Relaxed structures from a DFT study of the aqueous cleavage of the Ge-Si bond of Ge(OH)3-SiH3 (a cluster model of SiGe) by HF2⁻; 3 further explicit waters

They can include metastable forms and fragments. Learned potentials proposed many of the starting structures.

The reactants' complex (2 F, 1 Ge, 13 H, 6 O and 1 Si atoms, charge -1, singlet), relaxed in B3LYP-D4 in a continuum of water:
23
pbc="F F F"
O 1.538 0.917 0.243
Ge 1.011 -0.688 0.86
O 1.305 -1.943 -0.393
O -0.791 -0.641 1.026
Si 2.154 -1.237 2.884
F 0.345 -0.962 -2.782
F 0.673 1.254 -2.321
O -1.804 1.898 1.182
O -1.924 1.753 -1.55
O -2.083 -1.059 -1.4
H 1.216 1.092 -0.672
H 0.964 -1.667 -1.273
H -1.121 0.281 1.192
H 3.608 -1.303 2.609
H 1.65 -2.548 3.354
H 1.856 -0.178 3.876
H -1.669 -1.006 -0.506
H -1.137 2.547 1.453
H -1.846 1.967 0.193
H -0.99 1.738 -1.85
H -2.16 0.796 -1.549
H 0.517 0.137 -2.583
H -1.311 -1.147 -1.995

The products' complex (2 F, 1 Ge, 13 H, 6 O and 1 Si atoms, charge -1, singlet), relaxed in B3LYP-D4 in a continuum of water:
23
pbc="F F F"
O -0.332 0.63 2.445
Ge 0.661 1.604 1.376
O -0.226 2.498 0.147
O 2.108 0.823 0.746
Si 1.209 -0.017 -2.518
F 1.281 2.912 2.393
F -0.52 -1.788 1.73
O 1.943 -1.839 0.976
O -2.195 -1.47 -0.209
O -2.343 1.173 -0.803
H -0.405 -0.343 2.163
H -1.013 1.987 -0.201
H 2.074 -0.175 0.821
H 1.377 1.455 -2.499
H 0.76 -0.434 -3.872
H 2.505 -0.674 -2.219
H -3.045 -1.828 0.088
H 0.98 -1.904 1.24
H 2.004 -2.272 0.112
H -1.562 -1.626 0.55
H -2.31 0.208 -0.566
H 0.196 -0.428 -1.522
H -3.147 1.509 -0.379

An intermediate (2 F, 1 Ge, 13 H, 6 O and 1 Si atoms, charge -1, singlet), relaxed in B3LYP-D4 in a continuum of water:
23
pbc="F F F"
O 0.782 0.1 1.383
Ge -0.52 -0.764 0.448
O -0.651 -0.267 -1.302
O -1.697 0.716 0.95
Si -1.785 -2.575 1.359
F 0.845 -2.078 -0.101
F -1.126 2.986 0.65
O -0.037 2.391 -1.805
O 2.287 1.727 -0.378
O 2.921 -0.843 -1.414
H 1.526 -0.511 1.511
H -0.103 -0.856 -1.846
H -2.593 0.606 0.596
H -1.976 -3.595 0.299
H -1.001 -3.153 2.478
H -3.102 -2.109 1.855
H -1.381 1.933 0.792
H 1.584 2.063 -0.979
H -0.281 1.439 -1.724
H 1.771 1.261 0.316
H -0.443 2.785 -1.004
H 2.21 -1.342 -0.96
H 2.768 0.085 -1.127

An intermediate (2 F, 1 Ge, 13 H, 6 O and 1 Si atoms, charge -1, singlet), relaxed in B3LYP-D4 in a continuum of water:
23
pbc="F F F"
O -1.63 -2.025 -1.639
Ge -0.477 -2.036 -0.307
O 1.203 -1.797 -0.778
O -1.042 -1.054 1.04
Si 1.253 0.192 2.899
F -0.522 -3.726 0.204
F -1.131 0.04 -3.256
O -0.502 1.682 -1.679
O -2.195 1.337 0.352
O 1.843 0.844 -0.576
H -1.464 -1.277 -2.268
H 1.476 -0.844 -0.723
H 2.674 1.159 -0.966
H 0.949 1.129 4.059
H 2.396 -0.582 3.539
H 2.126 1.174 2.106
H -0.28 -0.719 1.674
H 0.372 1.429 -1.286
H -1.162 1.612 -0.928
H -3.108 1.195 0.057
H -1.87 0.446 0.631
H 1.92 1.017 0.386
H -0.83 0.803 -2.539

An intermediate (2 F, 1 Ge, 13 H, 6 O and 1 Si atoms, charge -1, singlet), relaxed in B3LYP-D4 in a continuum of water:
23
pbc="F F F"
O 1.567 -0.645 -0.194
Ge -0.048 -1.325 -0.587
O -0.659 -0.81 -2.222
O -1.035 0.46 0.06
Si -1.351 -2.638 0.928
F 0.757 -2.856 -1.331
F -0.064 2.671 -0.709
O 0.452 1.637 -3.085
O -0.321 0.87 2.662
O 1.635 1.886 1.037
H 1.554 0.233 0.25
H -0.435 -1.501 -2.866
H -0.916 0.563 1.04
H -0.424 -3.533 1.661
H -2.1 -1.787 1.881
H -2.293 -3.446 0.116
H -0.684 1.335 -0.318
H -0.038 0.042 3.08
H 0.09 0.747 -2.887
H 0.501 1.262 2.286
H 0.304 2.116 -2.232
H 2.456 2.397 1.082
H 1.052 2.324 0.349
